Relaxed structures: F-43m BN(110) on P21/m V2O5(001)

5 cells of BN(110) on 2 of V2O5(001), with [001] along [010]; the film is strained by −1.7% and −2.1% in the plane and +0.4% along its normal. The learned potential PET-MAD placed the film on the substrate, for up to three pairs of terminations. DFT then relaxed up to 6 Å on each side of the interface, with the rest of the substrate held and the rest of the film rigid, and the same atoms of each slab alone.

The interface (55 B, 55 N, 60 O and 24 V atoms), relaxed in r2SCAN+rVV10:
194
Lattice="3.549 0 0 0 12.4964 0 0 0 50.4" pbc="T T F"
O 2.665 1.88 7.652
O 2.665 8.128 7.652
O 2.66 5.883 9.034
O 2.66 12.131 9.034
V 2.663 1.484 9.156
V 2.663 7.732 9.156
O 0.885 1.509 9.769
O 0.885 7.757 9.769
O 2.659 3.382 9.898
O 2.659 9.631 9.898
V 2.659 4.907 10.454
V 2.659 11.155 10.454
O 0.885 5.209 10.915
O 0.885 11.458 10.915
O 2.659 0.82 11.397
O 2.659 7.068 11.397
V 0.884 1.134 11.842
V 0.884 7.382 11.842
O 0.885 2.663 12.371
O 0.885 8.911 12.371
O 2.659 4.529 12.543
O 2.659 10.777 12.543
V 0.884 4.567 13.147
V 0.884 10.815 13.147
O 0.887 0.152 13.273
O 0.887 6.4 13.273
O 2.662 1.953 14.644
O 2.662 8.201 14.644
O 0.887 4.147 14.654
O 0.887 10.395 14.654
O 2.662 5.948 16.025
O 2.662 12.196 16.025
V 2.662 1.554 16.169
V 2.662 7.802 16.169
O 0.887 1.559 16.769
O 0.887 7.807 16.769
O 2.662 3.425 16.923
O 2.662 9.673 16.923
V 2.662 4.974 17.455
V 2.662 11.222 17.455
O 0.887 5.287 17.926
O 0.887 11.535 17.926
O 2.662 0.85 18.369
O 2.662 7.098 18.369
V 0.887 1.163 18.84
V 0.887 7.411 18.84
O 0.887 2.712 19.372
O 0.887 8.96 19.372
O 2.662 4.577 19.526
O 2.662 10.826 19.526
V 0.887 4.583 20.126
V 0.887 10.831 20.126
O 0.887 0.189 20.27
O 0.887 6.437 20.27
O 2.662 1.99 21.641
O 2.662 8.238 21.641
O 0.887 4.184 21.651
O 0.887 10.432 21.651
O 2.665 5.98 23.014
V 2.663 7.877 23.149
O 2.665 12.262 23.09
V 2.663 1.642 23.169
O 0.89 7.84 23.705
O 0.89 1.618 23.814
O 2.663 3.481 23.91
O 2.666 9.732 23.903
V 2.664 5.032 24.419
V 2.664 11.265 24.471
O 0.891 5.311 24.951
O 0.891 11.554 24.994
O 2.666 7.163 25.311
O 2.662 0.919 25.474
V 0.895 7.519 25.724
V 0.892 1.228 25.929
O 0.892 9.062 26.218
O 0.894 2.737 26.547
O 2.67 4.673 26.513
O 2.665 10.859 26.533
V 0.912 4.786 27.041
V 0.904 10.848 27.083
O 0.885 6.602 27.193
O 0.88 0.148 27.343
O 0.833 10.168 28.587
O 0.858 4.66 28.671
N 2.801 1.183 29.933
B 0.046 4.893 29.941
N 2.83 6.175 29.933
N 2.826 8.681 29.922
B 0.046 9.96 29.904
N 2.796 3.648 30.006
N 2.803 11.213 29.991
B 3.49 7.429 30.115
B 3.473 2.415 30.173
B 3.479 12.446 30.166
B 1.877 1.182 31.187
N 1.006 2.425 31.22
B 1.881 3.683 31.201
N 1.01 4.924 31.206
B 1.895 6.165 31.158
N 1.021 7.429 31.185
B 1.895 8.692 31.153
N 1.013 9.935 31.19
B 1.884 11.175 31.188
N 1.009 12.434 31.218
N 2.769 1.181 32.512
B 0.107 2.432 32.526
N 2.775 3.682 32.522
B 0.122 4.933 32.493
N 2.774 6.177 32.501
B 0.113 7.426 32.505
N 2.78 8.678 32.499
B 0.121 9.925 32.486
N 2.775 11.175 32.513
B 0.106 12.425 32.524
B 1.895 1.18 33.783
N 1.004 2.43 33.784
B 1.895 3.68 33.783
N 1.004 4.929 33.784
B 1.895 6.179 33.783
N 1.004 7.429 33.784
B 1.895 8.678 33.783
N 1.004 9.928 33.784
B 1.895 11.178 33.783
N 1.004 12.427 33.784
N 2.778 1.181 35.066
B 0.12 2.43 35.066
N 2.778 3.68 35.066
B 0.12 4.929 35.066
N 2.778 6.179 35.066
B 0.12 7.429 35.066
N 2.778 8.678 35.066
B 0.12 9.928 35.066
N 2.778 11.178 35.066
B 0.12 12.427 35.066
B 1.895 1.18 36.348
N 1.004 2.43 36.349
B 1.895 3.68 36.348
N 1.004 4.929 36.349
B 1.895 6.179 36.348
N 1.004 7.429 36.349
B 1.895 8.678 36.348
N 1.004 9.928 36.349
B 1.895 11.178 36.348
N 1.004 12.427 36.349
N 2.778 1.181 37.631
B 0.12 2.43 37.63
N 2.778 3.68 37.631
B 0.12 4.929 37.63
N 2.778 6.179 37.631
B 0.12 7.429 37.63
N 2.778 8.678 37.631
B 0.12 9.928 37.63
N 2.778 11.178 37.631
B 0.12 12.427 37.63
B 1.895 1.18 38.913
N 1.004 2.43 38.913
B 1.895 3.68 38.913
N 1.004 4.929 38.913
B 1.895 6.179 38.913
N 1.004 7.429 38.913
B 1.895 8.678 38.913
N 1.004 9.928 38.913
B 1.895 11.178 38.913
N 1.004 12.427 38.913
N 2.776 1.181 40.19
B 0.117 2.431 40.171
N 2.776 3.681 40.19
B 0.117 4.93 40.171
N 2.776 6.18 40.19
B 0.117 7.429 40.171
N 2.776 8.679 40.19
B 0.117 9.929 40.171
N 2.776 11.178 40.19
B 0.117 12.428 40.171
B 1.89 1.182 41.512
N 1.019 2.431 41.493
B 1.89 3.681 41.512
N 1.019 4.93 41.493
B 1.89 6.18 41.512
N 1.019 7.43 41.493
B 1.89 8.68 41.512
N 1.019 9.929 41.493
B 1.89 11.179 41.512
N 1.019 12.428 41.493
B 3.48 2.431 42.537
B 3.48 4.931 42.537
B 3.48 7.43 42.537
B 3.48 9.929 42.537
B 3.48 12.429 42.537
N 2.817 1.182 42.769
N 2.817 3.681 42.769
N 2.817 6.18 42.769
N 2.817 8.68 42.769
N 2.817 11.179 42.769

The strained slab of F-43m BN(110) alone (55 B and 55 N atoms), relaxed in r2SCAN+rVV10:
110
Lattice="3.549 0 0 0 12.4964 0 0 0 25.92" pbc="T T F"
N 2.849 1.18 6.541
N 2.85 3.679 6.54
N 2.847 6.179 6.54
N 2.848 8.678 6.54
N 2.849 11.175 6.537
B 3.519 2.43 6.759
B 3.518 4.93 6.76
B 3.517 7.428 6.76
B 3.516 9.927 6.761
B 3.518 12.425 6.76
B 1.913 1.18 7.786
N 1.044 2.429 7.812
B 1.914 3.679 7.785
N 1.045 4.929 7.813
B 1.913 6.179 7.785
N 1.042 7.427 7.815
B 1.912 8.677 7.785
N 1.044 9.928 7.811
B 1.915 11.177 7.784
N 1.045 12.426 7.814
N 2.806 1.18 9.118
B 0.144 2.429 9.13
N 2.807 3.678 9.118
B 0.143 4.929 9.13
N 2.805 6.178 9.118
B 0.141 7.428 9.132
N 2.806 8.678 9.118
B 0.143 9.928 9.13
N 2.806 11.178 9.118
B 0.143 12.427 9.13
B 1.925 1.179 10.396
N 1.034 2.429 10.396
B 1.925 3.678 10.396
N 1.034 4.928 10.396
B 1.925 6.178 10.396
N 1.034 7.427 10.396
B 1.925 8.677 10.396
N 1.034 9.927 10.396
B 1.925 11.176 10.396
N 1.034 12.426 10.396
N 2.809 1.179 11.678
B 0.15 2.429 11.678
N 2.809 3.678 11.678
B 0.15 4.928 11.678
N 2.809 6.178 11.678
B 0.15 7.427 11.678
N 2.809 8.677 11.678
B 0.15 9.927 11.678
N 2.809 11.176 11.678
B 0.15 12.426 11.678
B 1.925 1.179 12.96
N 1.034 2.429 12.96
B 1.925 3.678 12.96
N 1.034 4.928 12.96
B 1.925 6.178 12.96
N 1.034 7.427 12.96
B 1.925 8.677 12.96
N 1.034 9.927 12.96
B 1.925 11.176 12.96
N 1.034 12.426 12.96
N 2.809 1.179 14.243
B 0.15 2.429 14.242
N 2.809 3.678 14.243
B 0.15 4.928 14.242
N 2.809 6.178 14.243
B 0.15 7.427 14.242
N 2.809 8.677 14.243
B 0.15 9.927 14.242
N 2.809 11.176 14.243
B 0.15 12.426 14.242
B 1.925 1.179 15.525
N 1.034 2.429 15.525
B 1.925 3.678 15.525
N 1.034 4.928 15.525
B 1.925 6.178 15.525
N 1.034 7.427 15.525
B 1.925 8.677 15.525
N 1.034 9.927 15.525
B 1.925 11.176 15.525
N 1.034 12.426 15.525
N 2.807 1.18 16.802
B 0.147 2.43 16.783
N 2.807 3.679 16.802
B 0.147 4.929 16.783
N 2.807 6.178 16.802
B 0.147 7.428 16.783
N 2.807 8.678 16.802
B 0.147 9.927 16.783
N 2.807 11.177 16.802
B 0.147 12.427 16.783
B 1.92 1.18 18.124
N 1.049 2.43 18.105
B 1.92 3.68 18.124
N 1.049 4.929 18.105
B 1.92 6.179 18.124
N 1.049 7.428 18.105
B 1.92 8.678 18.124
N 1.049 9.928 18.105
B 1.92 11.178 18.124
N 1.049 12.427 18.105
B 3.511 2.43 19.149
B 3.511 4.929 19.149
B 3.511 7.429 19.149
B 3.511 9.928 19.149
B 3.511 12.427 19.149
N 2.848 1.18 19.381
N 2.848 3.68 19.381
N 2.848 6.179 19.381
N 2.848 8.678 19.381
N 2.848 11.178 19.381
